Relaxed structures from a DFT study of the reaction Cl* + H* → HCl(g) (recombinative desorption) at the two atoms of one dimer (Si-Cl and Si-H) on otherwise clean Si(001)-2×1, with one P atom in the nearest like top site that isn't bonded to the site

They can include metastable forms and reference structures, such as a clean host or a free molecule. Learned potentials proposed many of the starting structures, and made any amorphous part.

A slab (ClH33PSi111, net moment 1 μB), relaxed in r2SCAN+rVV10 with the first 64 atoms held:
146
Lattice="15.3748 0 0 0 15.3748 0 0 0 22.5" pbc="T T F"
H 1.922 0.789 6
H 5.766 0.789 6
H 9.609 0.789 6
H 13.453 0.789 6
H 1.922 3.055 6
H 5.766 3.055 6
H 9.609 3.055 6
H 13.453 3.055 6
H 1.922 4.633 6
H 5.766 4.633 6
H 9.609 4.633 6
H 13.453 4.633 6
H 1.922 6.899 6
H 5.766 6.899 6
H 9.609 6.899 6
H 13.453 6.899 6
H 1.922 8.476 6
H 5.766 8.476 6
H 9.609 8.476 6
H 13.453 8.476 6
H 1.922 10.742 6
H 5.766 10.742 6
H 9.609 10.742 6
H 13.453 10.742 6
H 1.922 12.32 6
H 5.766 12.32 6
H 9.609 12.32 6
H 13.453 12.32 6
H 1.922 14.586 6
H 5.766 14.586 6
H 9.609 14.586 6
H 13.453 14.586 6
Si 1.922 1.922 6.968
Si 5.766 1.922 6.968
Si 9.609 1.922 6.968
Si 13.453 1.922 6.968
Si 1.922 5.766 6.968
Si 5.766 5.766 6.968
Si 9.609 5.766 6.968
Si 13.453 5.766 6.968
Si 1.922 9.609 6.968
Si 5.766 9.609 6.968
Si 9.609 9.609 6.968
Si 13.453 9.609 6.968
Si 1.922 13.453 6.968
Si 5.766 13.453 6.968
Si 9.609 13.453 6.968
Si 13.453 13.453 6.968
Si 0 1.922 8.327
Si 3.844 1.922 8.327
Si 7.687 1.922 8.327
Si 11.531 1.922 8.327
Si 0 5.766 8.327
Si 3.844 5.766 8.327
Si 7.687 5.766 8.327
Si 11.531 5.766 8.327
Si 0 9.609 8.327
Si 3.844 9.609 8.327
Si 7.687 9.609 8.327
Si 11.531 9.609 8.327
Si 0 13.453 8.327
Si 3.844 13.453 8.327
Si 7.687 13.453 8.327
Si 11.531 13.453 8.327
Si 3.87 0.002 9.692
Si 7.628 0 9.685
Si 15.314 -0.001 9.682
Si 3.9 3.842 9.675
Si 7.666 3.844 9.68
Si 11.59 3.846 9.678
Si 15.357 3.844 9.686
Si 3.867 7.685 9.689
Si 7.632 7.687 9.68
Si 11.56 7.689 9.678
Si 15.316 7.688 9.682
Si 3.901 11.533 9.679
Si 7.672 11.532 9.687
Si 11.583 11.53 9.691
Si 15.351 11.531 9.689
Si 11.546 15.372 9.686
Si 1.894 0.001 10.94
Si 1.952 3.843 10.942
Si 9.634 3.854 10.931
Si 1.895 7.687 10.941
Si 9.594 7.693 10.926
Si 1.949 11.532 10.939
Si 9.581 15.37 10.95
Si 9.629 11.527 10.964
Si 5.78 3.837 11.126
Si 13.475 3.846 11.137
Si 5.752 7.677 11.147
Si 13.432 7.69 11.142
Si 5.788 11.541 11.132
Si 13.425 15.37 11.139
Si 5.75 0.011 11.158
Si 13.472 11.528 11.151
Si 9.588 1.933 12.239
Si 9.62 5.777 12.236
Si 1.926 1.921 12.269
Si 1.925 5.766 12.27
Si 1.921 9.61 12.267
Si 9.64 9.592 12.266
Si 1.92 13.454 12.266
Si 9.603 13.453 12.294
Si 13.465 1.923 12.538
Si 5.769 5.741 12.548
Si 13.455 5.761 12.545
Si 5.748 9.616 12.529
Si 5.784 1.942 12.569
Si 13.442 9.607 12.563
Si 5.765 13.455 12.556
Si 13.448 13.454 12.559
Si 7.835 5.676 13.74
Si 7.785 9.563 13.749
Si 0.11 1.811 13.805
Si 11.415 1.947 13.755
Si 3.743 2.034 13.806
Si 7.848 1.952 13.782
Si 3.742 5.651 13.807
Si 11.405 5.781 13.76
Si 0.106 5.873 13.802
Si 0.105 9.5 13.801
Si 3.734 9.72 13.802
Si 11.404 9.655 13.811
Si 3.734 13.347 13.803
Si 11.423 13.341 13.828
Si 0.107 13.56 13.804
Si 7.781 13.588 13.832
Si 2.856 0.004 14.538
Si 0.988 3.844 14.537
Si 2.863 7.685 14.537
Si 0.991 11.529 14.536
Si 8.709 11.564 14.556
Si 10.494 15.346 14.556
Si 10.617 3.857 14.87
P 8.312 3.841 15.044
Si 8.424 7.63 14.964
Si 10.83 7.698 14.995
Si 8.279 0.084 15.218
Si 10.923 11.502 15.238
Si 3.208 3.843 15.265
Si 0.637 7.688 15.259
Si 3.214 11.533 15.263
Si 0.631 15.373 15.265
H 11.317 7.662 16.403
Cl 7.62 7.647 16.879

A slab (ClH33PSi111, net moment 1 μB), relaxed in r2SCAN+rVV10 with the first 64 atoms held:
146
Lattice="15.3748 0 0 0 15.3748 0 0 0 22.5" pbc="T T F"
H 1.922 0.789 6
H 5.766 0.789 6
H 9.609 0.789 6
H 13.453 0.789 6
H 1.922 3.055 6
H 5.766 3.055 6
H 9.609 3.055 6
H 13.453 3.055 6
H 1.922 4.633 6
H 5.766 4.633 6
H 9.609 4.633 6
H 13.453 4.633 6
H 1.922 6.899 6
H 5.766 6.899 6
H 9.609 6.899 6
H 13.453 6.899 6
H 1.922 8.476 6
H 5.766 8.476 6
H 9.609 8.476 6
H 13.453 8.476 6
H 1.922 10.742 6
H 5.766 10.742 6
H 9.609 10.742 6
H 13.453 10.742 6
H 1.922 12.32 6
H 5.766 12.32 6
H 9.609 12.32 6
H 13.453 12.32 6
H 1.922 14.586 6
H 5.766 14.586 6
H 9.609 14.586 6
H 13.453 14.586 6
Si 1.922 1.922 6.968
Si 5.766 1.922 6.968
Si 9.609 1.922 6.968
Si 13.453 1.922 6.968
Si 1.922 5.766 6.968
Si 5.766 5.766 6.968
Si 9.609 5.766 6.968
Si 13.453 5.766 6.968
Si 1.922 9.609 6.968
Si 5.766 9.609 6.968
Si 9.609 9.609 6.968
Si 13.453 9.609 6.968
Si 1.922 13.453 6.968
Si 5.766 13.453 6.968
Si 9.609 13.453 6.968
Si 13.453 13.453 6.968
Si 0 1.922 8.327
Si 3.844 1.922 8.327
Si 7.687 1.922 8.327
Si 11.531 1.922 8.327
Si 0 5.766 8.327
Si 3.844 5.766 8.327
Si 7.687 5.766 8.327
Si 11.531 5.766 8.327
Si 0 9.609 8.327
Si 3.844 9.609 8.327
Si 7.687 9.609 8.327
Si 11.531 9.609 8.327
Si 0 13.453 8.327
Si 3.844 13.453 8.327
Si 7.687 13.453 8.327
Si 11.531 13.453 8.327
Si 3.908 0.001 9.685
Si 7.668 -0.001 9.685
Si 11.589 0 9.687
Si 15.352 0.001 9.691
Si 3.859 3.843 9.681
Si 7.635 3.846 9.683
Si 11.56 3.843 9.676
Si 15.316 3.842 9.68
Si 3.906 7.686 9.683
Si 7.658 7.689 9.676
Si 11.588 7.687 9.681
Si 15.356 7.686 9.688
Si 3.865 11.531 9.687
Si 7.631 11.529 9.689
Si 11.544 11.531 9.688
Si 15.315 11.533 9.679
Si 1.951 0.001 10.941
Si 1.893 3.843 10.942
Si 9.601 3.851 10.933
Si 1.952 7.687 10.943
Si 9.623 7.693 10.923
Si 1.893 11.532 10.94
Si 9.631 15.364 10.947
Si 9.584 11.521 10.962
Si 5.797 0.002 11.147
Si 5.738 3.845 11.129
Si 13.432 3.837 11.136
Si 5.79 7.686 11.145
Si 13.473 7.683 11.142
Si 5.742 11.53 11.147
Si 13.428 11.538 11.134
Si 13.472 0.006 11.155
Si 9.642 1.924 12.24
Si 9.62 5.778 12.231
Si 1.922 1.922 12.27
Si 1.925 5.765 12.27
Si 1.924 9.611 12.268
Si 9.58 9.589 12.269
Si 9.601 13.448 12.284
Si 1.92 13.453 12.267
Si 5.762 1.936 12.548
Si 5.766 5.751 12.547
Si 13.459 5.753 12.544
Si 13.466 9.616 12.535
Si 13.44 1.931 12.568
Si 5.769 9.608 12.555
Si 5.765 13.455 12.557
Si 13.45 13.452 12.557
Si 7.828 2.046 13.743
Si 7.835 5.694 13.734
Si 3.737 1.817 13.808
Si 11.39 1.858 13.802
Si 0.104 2.032 13.806
Si 0.108 5.652 13.804
Si 11.407 5.781 13.753
Si 3.741 5.871 13.807
Si 3.739 9.502 13.804
Si 7.802 9.648 13.8
Si 11.429 9.572 13.763
Si 0.109 9.72 13.803
Si 0.107 13.345 13.804
Si 7.789 13.364 13.818
Si 3.734 13.561 13.804
Si 11.42 13.56 13.814
Si 0.988 0.001 14.538
Si 2.852 3.846 14.544
Si 0.99 7.686 14.531
Si 2.853 11.53 14.54
Si 10.488 11.556 14.54
Si 8.691 0.021 14.564
Si 10.661 3.84 14.841
Si 8.37 7.656 14.954
Si 10.78 7.678 15.001
P 8.35 3.865 15.051
Si 10.909 0.018 15.226
Si 8.279 11.506 15.234
Si 3.212 0 15.264
Si 0.629 3.843 15.269
Si 3.211 7.689 15.26
Si 0.628 11.532 15.266
H 11.305 7.682 16.395
Cl 7.605 7.611 16.884

A slab (ClH33PSi111, net moment 1 μB), relaxed in r2SCAN+rVV10 with the first 64 atoms held:
146
Lattice="15.3748 0 0 0 15.3748 0 0 0 25" pbc="T T F"
H 1.922 0.789 6
H 5.766 0.789 6
H 9.609 0.789 6
H 13.453 0.789 6
H 1.922 3.055 6
H 5.766 3.055 6
H 9.609 3.055 6
H 13.453 3.055 6
H 1.922 4.633 6
H 5.766 4.633 6
H 9.609 4.633 6
H 13.453 4.633 6
H 1.922 6.899 6
H 5.766 6.899 6
H 9.609 6.899 6
H 13.453 6.899 6
H 1.922 8.476 6
H 5.766 8.476 6
H 9.609 8.476 6
H 13.453 8.476 6
H 1.922 10.742 6
H 5.766 10.742 6
H 9.609 10.742 6
H 13.453 10.742 6
H 1.922 12.32 6
H 5.766 12.32 6
H 9.609 12.32 6
H 13.453 12.32 6
H 1.922 14.586 6
H 5.766 14.586 6
H 9.609 14.586 6
H 13.453 14.586 6
Si 1.922 1.922 6.968
Si 5.766 1.922 6.968
Si 9.609 1.922 6.968
Si 13.453 1.922 6.968
Si 1.922 5.766 6.968
Si 5.766 5.766 6.968
Si 9.609 5.766 6.968
Si 13.453 5.766 6.968
Si 1.922 9.609 6.968
Si 5.766 9.609 6.968
Si 9.609 9.609 6.968
Si 13.453 9.609 6.968
Si 1.922 13.453 6.968
Si 5.766 13.453 6.968
Si 9.609 13.453 6.968
Si 13.453 13.453 6.968
Si 0 1.922 8.327
Si 3.844 1.922 8.327
Si 7.687 1.922 8.327
Si 11.531 1.922 8.327
Si 0 5.766 8.327
Si 3.844 5.766 8.327
Si 7.687 5.766 8.327
Si 11.531 5.766 8.327
Si 0 9.609 8.327
Si 3.844 9.609 8.327
Si 7.687 9.609 8.327
Si 11.531 9.609 8.327
Si 0 13.453 8.327
Si 3.844 13.453 8.327
Si 7.687 13.453 8.327
Si 11.531 13.453 8.327
Si 3.869 0.002 9.692
Si 7.628 0 9.685
Si 15.314 -0.001 9.681
Si 3.899 3.842 9.675
Si 7.665 3.844 9.68
Si 11.59 3.846 9.678
Si 15.357 3.844 9.686
Si 3.867 7.685 9.689
Si 7.631 7.687 9.68
Si 11.56 7.689 9.677
Si 15.315 7.687 9.682
Si 3.901 11.533 9.679
Si 7.671 11.532 9.687
Si 11.583 11.53 9.691
Si 15.35 11.531 9.689
Si 11.546 15.372 9.686
Si 1.894 0.001 10.939
Si 1.952 3.844 10.943
Si 9.634 3.854 10.931
Si 1.895 7.687 10.941
Si 9.594 7.693 10.925
Si 1.948 11.532 10.94
Si 9.581 15.369 10.949
Si 9.629 11.526 10.964
Si 5.779 3.837 11.126
Si 13.475 3.846 11.137
Si 5.751 7.677 11.147
Si 13.431 7.691 11.142
Si 5.788 11.541 11.133
Si 13.425 15.37 11.139
Si 5.75 0.011 11.158
Si 13.472 11.528 11.151
Si 9.587 1.931 12.238
Si 9.619 5.778 12.235
Si 1.925 1.921 12.269
Si 1.925 5.766 12.27
Si 1.92 9.61 12.267
Si 9.639 9.592 12.266
Si 1.92 13.454 12.266
Si 9.603 13.452 12.293
Si 13.464 1.923 12.538
Si 5.768 5.741 12.548
Si 13.454 5.762 12.546
Si 5.748 9.615 12.529
Si 5.783 1.942 12.569
Si 13.442 9.607 12.564
Si 5.765 13.455 12.556
Si 13.448 13.454 12.559
Si 7.834 5.677 13.739
Si 7.784 9.562 13.75
Si 0.109 1.811 13.805
Si 7.847 1.949 13.782
Si 3.742 2.033 13.807
Si 11.414 1.951 13.754
Si 3.741 5.652 13.807
Si 11.403 5.781 13.761
Si 0.106 5.873 13.802
Si 0.105 9.5 13.801
Si 3.734 9.72 13.802
Si 11.404 9.655 13.811
Si 3.734 13.348 13.802
Si 11.423 13.343 13.826
Si 0.107 13.56 13.804
Si 7.781 13.588 13.831
Si 2.854 0.004 14.538
Si 0.987 3.843 14.537
Si 2.862 7.685 14.538
Si 0.991 11.529 14.535
Si 8.708 11.564 14.554
Si 10.495 15.349 14.553
Si 10.615 3.858 14.875
P 8.31 3.841 15.044
Si 8.422 7.629 14.965
Si 10.829 7.698 14.995
Si 8.28 0.082 15.22
Si 10.92 11.504 15.236
Si 3.207 3.843 15.265
Si 0.636 7.687 15.26
Si 3.214 11.533 15.262
Si 0.628 15.373 15.266
H 11.317 7.662 16.404
Cl 7.616 7.645 16.879

A slab (H32PSi111, net moment 1 μB), relaxed in r2SCAN+rVV10 with the first 64 atoms held:
144
Lattice="15.3748 0 0 0 15.3748 0 0 0 25" pbc="T T F"
H 1.922 0.789 6
H 5.766 0.789 6
H 9.609 0.789 6
H 13.453 0.789 6
H 1.922 3.055 6
H 5.766 3.055 6
H 9.609 3.055 6
H 13.453 3.055 6
H 1.922 4.633 6
H 5.766 4.633 6
H 9.609 4.633 6
H 13.453 4.633 6
H 1.922 6.899 6
H 5.766 6.899 6
H 9.609 6.899 6
H 13.453 6.899 6
H 1.922 8.476 6
H 5.766 8.476 6
H 9.609 8.476 6
H 13.453 8.476 6
H 1.922 10.742 6
H 5.766 10.742 6
H 9.609 10.742 6
H 13.453 10.742 6
H 1.922 12.32 6
H 5.766 12.32 6
H 9.609 12.32 6
H 13.453 12.32 6
H 1.922 14.586 6
H 5.766 14.586 6
H 9.609 14.586 6
H 13.453 14.586 6
Si 1.922 1.922 6.968
Si 5.766 1.922 6.968
Si 9.609 1.922 6.968
Si 13.453 1.922 6.968
Si 1.922 5.766 6.968
Si 5.766 5.766 6.968
Si 9.609 5.766 6.968
Si 13.453 5.766 6.968
Si 1.922 9.609 6.968
Si 5.766 9.609 6.968
Si 9.609 9.609 6.968
Si 13.453 9.609 6.968
Si 1.922 13.453 6.968
Si 5.766 13.453 6.968
Si 9.609 13.453 6.968
Si 13.453 13.453 6.968
Si 0 1.922 8.327
Si 3.844 1.922 8.327
Si 7.687 1.922 8.327
Si 11.531 1.922 8.327
Si 0 5.766 8.327
Si 3.844 5.766 8.327
Si 7.687 5.766 8.327
Si 11.531 5.766 8.327
Si 0 9.609 8.327
Si 3.844 9.609 8.327
Si 7.687 9.609 8.327
Si 11.531 9.609 8.327
Si 0 13.453 8.327
Si 3.844 13.453 8.327
Si 7.687 13.453 8.327
Si 11.531 13.453 8.327
Si 3.908 0.001 9.684
Si 7.668 -0.001 9.683
Si 11.59 -0.001 9.686
Si 15.355 0.001 9.688
Si 3.858 3.844 9.682
Si 7.63 3.844 9.679
Si 11.562 3.844 9.673
Si 15.313 3.844 9.682
Si 3.908 7.686 9.684
Si 7.668 7.688 9.684
Si 11.59 7.688 9.686
Si 15.355 7.687 9.688
Si 3.862 11.531 9.687
Si 7.624 11.531 9.683
Si 11.544 11.531 9.686
Si 15.311 11.531 9.681
Si 1.952 0 10.941
Si 1.892 3.844 10.942
Si 9.597 3.843 10.92
Si 1.952 7.687 10.941
Si 9.631 7.702 10.944
Si 1.89 11.531 10.941
Si 9.576 11.531 10.945
Si 9.631 15.36 10.944
Si 5.797 0.002 11.146
Si 13.476 0.001 11.149
Si 5.738 3.843 11.131
Si 13.428 3.843 11.141
Si 5.797 7.685 11.146
Si 13.476 7.686 11.148
Si 5.739 11.53 11.146
Si 13.424 11.531 11.138
Si 9.644 1.922 12.231
Si 9.644 5.765 12.231
Si 1.924 1.921 12.27
Si 1.924 5.766 12.269
Si 1.921 9.609 12.268
Si 9.601 9.616 12.276
Si 9.601 13.446 12.275
Si 1.921 13.453 12.268
Si 5.763 1.934 12.55
Si 13.448 1.928 12.556
Si 5.763 5.753 12.551
Si 13.449 5.759 12.556
Si 5.767 9.606 12.556
Si 13.453 9.614 12.55
Si 13.453 13.449 12.551
Si 5.767 13.456 12.556
Si 7.836 2.029 13.735
Si 7.836 5.657 13.734
Si 3.737 1.816 13.81
Si 11.402 1.837 13.785
Si 0.105 2.031 13.803
Si 0.106 5.654 13.803
Si 11.403 5.85 13.784
Si 3.736 5.873 13.811
Si 3.736 9.5 13.804
Si 11.423 9.519 13.8
Si 0.106 9.718 13.804
Si 7.792 9.706 13.814
Si 0.107 13.342 13.804
Si 7.792 13.356 13.813
Si 11.422 13.545 13.8
Si 3.736 13.563 13.803
Si 0.984 -0.001 14.537
Si 8.701 0.007 14.549
Si 2.848 3.844 14.542
Si 0.982 7.686 14.537
Si 8.702 7.68 14.548
Si 2.86 11.531 14.538
Si 10.519 11.532 14.538
Si 10.683 3.844 14.75
P 8.393 3.843 15.049
Si 10.917 0.004 15.22
Si 10.917 7.684 15.217
Si 3.208 -0.001 15.265
Si 0.626 3.842 15.266
Si 3.205 7.69 15.265
Si 0.637 11.53 15.263
Si 8.299 11.531 15.271

A slab (H32PSi111, net moment 1 μB), relaxed in r2SCAN+rVV10 with the first 64 atoms held:
144
Lattice="15.3748 0 0 0 15.3748 0 0 0 25" pbc="T T F"
H 1.922 0.789 6
H 5.766 0.789 6
H 9.609 0.789 6
H 13.453 0.789 6
H 1.922 3.055 6
H 5.766 3.055 6
H 9.609 3.055 6
H 13.453 3.055 6
H 1.922 4.633 6
H 5.766 4.633 6
H 9.609 4.633 6
H 13.453 4.633 6
H 1.922 6.899 6
H 5.766 6.899 6
H 9.609 6.899 6
H 13.453 6.899 6
H 1.922 8.476 6
H 5.766 8.476 6
H 9.609 8.476 6
H 13.453 8.476 6
H 1.922 10.742 6
H 5.766 10.742 6
H 9.609 10.742 6
H 13.453 10.742 6
H 1.922 12.32 6
H 5.766 12.32 6
H 9.609 12.32 6
H 13.453 12.32 6
H 1.922 14.586 6
H 5.766 14.586 6
H 9.609 14.586 6
H 13.453 14.586 6
Si 1.922 1.922 6.968
Si 5.766 1.922 6.968
Si 9.609 1.922 6.968
Si 13.453 1.922 6.968
Si 1.922 5.766 6.968
Si 5.766 5.766 6.968
Si 9.609 5.766 6.968
Si 13.453 5.766 6.968
Si 1.922 9.609 6.968
Si 5.766 9.609 6.968
Si 9.609 9.609 6.968
Si 13.453 9.609 6.968
Si 1.922 13.453 6.968
Si 5.766 13.453 6.968
Si 9.609 13.453 6.968
Si 13.453 13.453 6.968
Si 0 1.922 8.327
Si 3.844 1.922 8.327
Si 7.687 1.922 8.327
Si 11.531 1.922 8.327
Si 0 5.766 8.327
Si 3.844 5.766 8.327
Si 7.687 5.766 8.327
Si 11.531 5.766 8.327
Si 0 9.609 8.327
Si 3.844 9.609 8.327
Si 7.687 9.609 8.327
Si 11.531 9.609 8.327
Si 0 13.453 8.327
Si 3.844 13.453 8.327
Si 7.687 13.453 8.327
Si 11.531 13.453 8.327
Si 3.868 0.002 9.69
Si 7.628 0 9.685
Si 15.313 -0.001 9.682
Si 3.904 3.844 9.677
Si 7.663 3.844 9.677
Si 11.596 3.844 9.672
Si 15.361 3.844 9.686
Si 3.868 7.685 9.69
Si 7.628 7.687 9.685
Si 11.547 7.69 9.684
Si 15.313 7.688 9.682
Si 3.907 11.531 9.682
Si 7.671 11.531 9.685
Si 11.591 11.531 9.685
Si 15.355 11.531 9.688
Si 11.547 15.372 9.685
Si 1.894 0 10.94
Si 1.955 3.844 10.943
Si 9.639 3.844 10.914
Si 1.894 7.687 10.939
Si 9.583 7.695 10.947
Si 1.952 11.531 10.94
Si 9.636 11.531 10.946
Si 9.583 15.367 10.947
Si 5.784 3.844 11.134
Si 13.477 3.844 11.134
Si 13.424 7.693 11.14
Si 5.793 11.531 11.142
Si 13.476 11.531 11.147
Si 13.424 15.37 11.14
Si 5.747 0.01 11.154
Si 5.747 7.678 11.154
Si 9.584 1.931 12.233
Si 9.584 5.757 12.233
Si 1.924 1.921 12.269
Si 1.924 5.767 12.27
Si 1.919 9.609 12.266
Si 9.603 9.614 12.279
Si 9.604 13.448 12.28
Si 1.919 13.454 12.267
Si 13.463 1.925 12.54
Si 13.462 5.763 12.539
Si 5.779 1.941 12.564
Si 5.779 5.747 12.563
Si 5.763 9.609 12.551
Si 13.445 9.609 12.56
Si 5.763 13.454 12.551
Si 13.445 13.453 12.56
Si 0.108 1.811 13.805
Si 7.841 1.947 13.775
Si 11.409 1.947 13.751
Si 3.742 2.033 13.806
Si 3.742 5.655 13.806
Si 7.841 5.74 13.775
Si 11.408 5.741 13.752
Si 0.108 5.875 13.805
Si 0.105 9.501 13.804
Si 7.783 9.491 13.811
Si 3.734 9.716 13.802
Si 11.415 9.728 13.819
Si 3.734 13.347 13.802
Si 11.416 13.334 13.82
Si 0.104 13.56 13.805
Si 7.783 13.57 13.812
Si 2.855 0.004 14.538
Si 0.987 3.843 14.538
Si 2.855 7.685 14.538
Si 10.487 7.721 14.541
Si 0.99 11.531 14.537
Si 10.488 15.342 14.541
Si 8.665 11.531 14.56
Si 10.572 3.844 14.87
P 8.279 3.843 15.029
Si 8.276 0.07 15.203
Si 8.275 7.617 15.204
Si 3.207 3.844 15.263
Si 0.629 7.688 15.265
Si 3.213 11.532 15.261
Si 10.891 11.531 15.277
Si 0.629 15.373 15.266
